Relaxed structures: P42/mnm NiF2(100) on C2/c GdNbO4(010)

4 cells of NiF2(100) on 2 of GdNbO4(010), with [011] along [101]; the film is strained by +0.5% and −4.7% in the plane and +2.2% along its normal. The learned potential PET-MAD placed the film on the substrate, for up to three pairs of terminations. DFT then relaxed up to 6 Å on each side of the interface, with the rest of the substrate held and the rest of the film rigid, and the same atoms of each slab alone.

The interface (64 F, 16 Gd, 16 Nb, 32 Ni and 64 O atoms), relaxed in r2SCAN+rVV10:
192
Lattice="0.3977 5.3099 0 -10.19 0 0 0 0 53.76" pbc="T T F"
O -7.386 1.103 6.823
O -2.292 1.103 6.823
O -4.947 4.219 6.824
O 0.148 4.219 6.824
Gd -8.717 2.656 7.81
Gd -3.622 2.656 7.81
Nb -6.369 0.003 7.869
Nb -1.274 0.003 7.869
O -5.141 1.275 8.69
O -0.046 1.275 8.69
O -7.194 4.035 8.685
O -2.099 4.035 8.685
O -7.746 1.322 9.5
O -2.651 1.322 9.5
O -9.685 3.988 9.501
O -4.59 3.988 9.501
Nb -8.917 0.002 10.271
Nb -3.822 0.002 10.271
Gd -6.168 2.656 10.514
Gd -1.073 2.656 10.514
O -5.038 0.846 11.39
O 0.057 0.846 11.39
O -7.301 4.465 11.387
O -2.206 4.465 11.387
O -7.524 1.815 12.264
O -2.429 1.815 12.264
O -9.911 3.495 12.264
O -4.816 3.495 12.264
Gd -6.369 0 13.159
Gd -1.274 0 13.159
Nb -8.717 2.655 13.405
Nb -3.622 2.655 13.405
O -9.868 1.356 14.226
O -4.773 1.356 14.226
O -7.567 3.954 14.226
O -2.472 3.954 14.226
O -7.321 1.356 14.931
O -2.226 1.356 14.931
O -5.019 3.954 14.931
O 0.076 3.954 14.931
Nb -6.17 2.655 15.752
Nb -1.075 2.655 15.752
Gd -8.916 0 15.999
Gd -3.821 0 15.999
O -4.976 1.815 16.894
O 0.119 1.815 16.894
O -7.364 3.495 16.894
O -2.268 3.495 16.894
O -7.562 0.84 17.771
O -2.467 0.84 17.771
O -4.777 4.47 17.771
O 0.318 4.47 17.771
Gd -8.717 2.655 18.666
Gd -3.622 2.655 18.666
Nb -6.369 0 18.913
Nb -1.274 0 18.913
O -5.218 1.299 19.734
O -0.123 1.299 19.734
O -7.122 4.011 19.734
O -2.027 4.011 19.734
O -7.766 1.299 20.438
O -2.671 1.299 20.438
O -9.669 4.011 20.438
O -4.574 4.011 20.438
Nb -8.916 0 21.259
Nb -3.821 0 21.259
Gd -6.17 2.655 21.506
Gd -1.075 2.655 21.506
O -10.11 0.84 22.401
O -5.015 0.84 22.401
O -7.325 4.47 22.401
O -2.23 4.47 22.401
O -2.442 1.804 23.243
O -9.887 3.5 23.22
O -7.516 1.83 23.268
O -4.832 3.478 23.303
Gd -0.865 5.306 24.13
Gd -5.983 5.309 24.174
Nb -3.654 2.574 24.406
Nb -8.685 2.727 24.402
O -4.707 1.206 25.192
O -9.863 1.429 25.24
O -2.454 3.867 25.218
O -7.611 4.065 25.238
O 0.09 3.984 25.827
O -2.188 1.284 25.91
O -7.298 1.479 25.89
O -5.065 3.826 25.998
Nb -1.066 2.68 26.642
Gd -8.953 0.118 26.942
Gd -3.39 5.183 26.907
Nb -6.206 2.616 26.953
O -4.97 1.715 27.933
O -2.239 3.372 27.864
O 0.051 1.988 28.024
O -7.359 3.603 28.092
F -7.495 0.938 28.409
F 0.231 4.663 28.384
F -2.604 0.648 28.657
F -4.701 4.562 28.695
Ni -1.596 2.142 29.425
Ni -9.111 3.262 29.375
Ni -6.508 4.75 29.544
Ni -4.317 0.869 29.649
F -3.311 2.336 30.457
F -0.62 3.452 30.48
F -8.249 4.713 30.482
F -5.998 0.814 30.628
F -0.896 0.874 30.842
F -8.404 2.098 30.804
F -5.806 3.481 30.897
F -3.162 4.957 31.001
Ni -9.361 0.707 31.824
Ni -1.385 4.719 31.839
Ni -6.728 2.074 31.912
Ni -4.059 3.439 31.89
F -7.639 0.594 32.828
F -4.955 1.949 32.832
F -2.303 3.265 32.816
F 0.335 4.571 32.806
F -2.498 0.591 33.3
F 0.141 1.919 33.274
F -7.42 3.263 33.303
F -4.774 4.589 33.311
Ni -4.263 0.754 34.247
Ni -1.616 2.081 34.247
Ni -9.159 3.409 34.247
Ni -6.512 4.736 34.247
F -6.02 0.907 35.17
F -3.373 2.235 35.17
F -0.726 3.562 35.17
F -8.269 4.89 35.17
F -0.925 0.909 35.686
F -8.469 2.236 35.686
F -5.822 3.564 35.686
F -3.175 4.891 35.686
Ni -9.357 0.754 36.607
Ni -6.711 2.081 36.607
Ni -4.064 3.409 36.607
Ni -1.417 4.736 36.607
F -7.601 0.6 37.53
F -4.954 1.928 37.53
F -2.307 3.255 37.53
F 0.34 4.583 37.53
F -2.505 0.6 38.045
F 0.142 1.927 38.045
F -7.401 3.255 38.045
F -4.754 4.582 38.045
Ni -4.263 0.754 38.966
Ni -1.616 2.081 38.966
Ni -9.159 3.409 38.966
Ni -6.512 4.736 38.966
F -6.02 0.907 39.888
F -3.373 2.235 39.888
F -0.726 3.562 39.888
F -8.269 4.89 39.888
F -0.925 0.909 40.405
F -8.469 2.236 40.405
F -5.822 3.564 40.405
F -3.175 4.891 40.405
Ni -9.357 0.754 41.326
Ni -6.711 2.081 41.326
Ni -4.064 3.409 41.326
Ni -1.417 4.736 41.326
F -7.594 0.581 42.215
F -4.947 1.908 42.215
F -2.3 3.236 42.215
F -9.843 4.563 42.215
F -2.496 0.576 42.785
F -10.039 1.904 42.785
F -7.392 3.231 42.785
F -4.745 4.559 42.785
Ni -4.265 0.761 43.662
Ni -1.618 2.089 43.662
Ni -9.162 3.416 43.662
Ni -6.515 4.744 43.662
F -6.043 0.965 44.526
F -3.397 2.292 44.526
F -0.75 3.62 44.526
F -8.293 4.947 44.526
F -0.987 1.012 45.191
F -8.53 2.34 45.191
F -5.883 3.667 45.191
F -3.236 4.995 45.191
Ni -9.349 0.706 46.019
Ni -6.702 2.034 46.019
Ni -4.055 3.361 46.019
Ni -1.408 4.689 46.019
F -7.742 0.813 47.008
F -5.096 2.14 47.008
F -2.449 3.468 47.008
F 0.198 4.795 47.008

The strained slab of P42/mnm NiF2(100) alone (64 F and 32 Ni atoms), relaxed in r2SCAN+rVV10:
96
Lattice="0.3977 5.3099 0 -10.19 0 0 0 0 32" pbc="T T F"
F -2.61 0.741 6.763
F 0.037 2.07 6.763
F -7.507 3.399 6.763
F -4.859 4.724 6.764
Ni -4.267 0.734 7.721
Ni -1.62 2.061 7.721
Ni -9.163 3.389 7.721
Ni -6.516 4.716 7.721
F -6.07 1.003 8.564
F -3.424 2.33 8.564
F -0.777 3.657 8.564
F -8.32 4.986 8.563
F -0.954 0.98 9.225
F -8.498 2.31 9.226
F -5.85 3.636 9.225
F -3.203 4.963 9.225
Ni -9.361 0.758 10.089
Ni -6.714 2.085 10.089
Ni -4.067 3.412 10.089
Ni -1.421 4.739 10.089
F -7.588 0.552 10.98
F -4.941 1.879 10.98
F -2.293 3.206 10.979
F -9.836 4.535 10.979
F -2.488 0.553 11.571
F -10.031 1.88 11.57
F -7.384 3.207 11.572
F -4.738 4.536 11.57
Ni -4.257 0.748 12.461
Ni -1.61 2.075 12.461
Ni -9.153 3.403 12.461
Ni -6.506 4.731 12.461
F -6.014 0.901 13.383
F -3.368 2.229 13.383
F -0.721 3.556 13.383
F -8.264 4.884 13.383
F -0.92 0.903 13.9
F -8.463 2.231 13.9
F -5.816 3.558 13.9
F -3.169 4.885 13.9
Ni -9.352 0.748 14.821
Ni -6.705 2.075 14.821
Ni -4.058 3.403 14.821
Ni -1.411 4.73 14.821
F -7.596 0.595 15.743
F -4.949 1.922 15.743
F -2.302 3.25 15.743
F -9.845 4.577 15.743
F -2.499 0.594 16.259
F -10.042 1.921 16.259
F -7.395 3.249 16.259
F -4.748 4.576 16.259
Ni -4.257 0.748 17.18
Ni -1.61 2.075 17.18
Ni -9.153 3.403 17.18
Ni -6.506 4.731 17.18
F -6.014 0.901 18.102
F -3.368 2.229 18.102
F -0.721 3.556 18.102
F -8.264 4.884 18.102
F -0.92 0.903 18.618
F -8.463 2.231 18.618
F -5.816 3.558 18.618
F -3.169 4.885 18.618
Ni -9.352 0.748 19.539
Ni -6.705 2.075 19.539
Ni -4.058 3.403 19.539
Ni -1.411 4.73 19.539
F -7.588 0.575 20.428
F -4.941 1.903 20.428
F -2.295 3.23 20.428
F -9.838 4.557 20.428
F -2.49 0.571 20.998
F -10.033 1.898 20.998
F -7.386 3.225 20.998
F -4.74 4.553 20.998
Ni -4.26 0.755 21.876
Ni -1.613 2.083 21.876
Ni -9.156 3.41 21.876
Ni -6.509 4.738 21.876
F -6.038 0.959 22.74
F -3.391 2.286 22.74
F -0.744 3.614 22.74
F -8.287 4.941 22.74
F -0.982 1.006 23.404
F -8.525 2.334 23.404
F -5.878 3.661 23.404
F -3.231 4.989 23.404
Ni -9.343 0.7 24.232
Ni -6.696 2.028 24.232
Ni -4.05 3.355 24.232
Ni -1.402 4.683 24.232
F -7.737 0.807 25.222
F -5.09 2.135 25.222
F -2.443 3.462 25.222
F 0.204 4.789 25.222
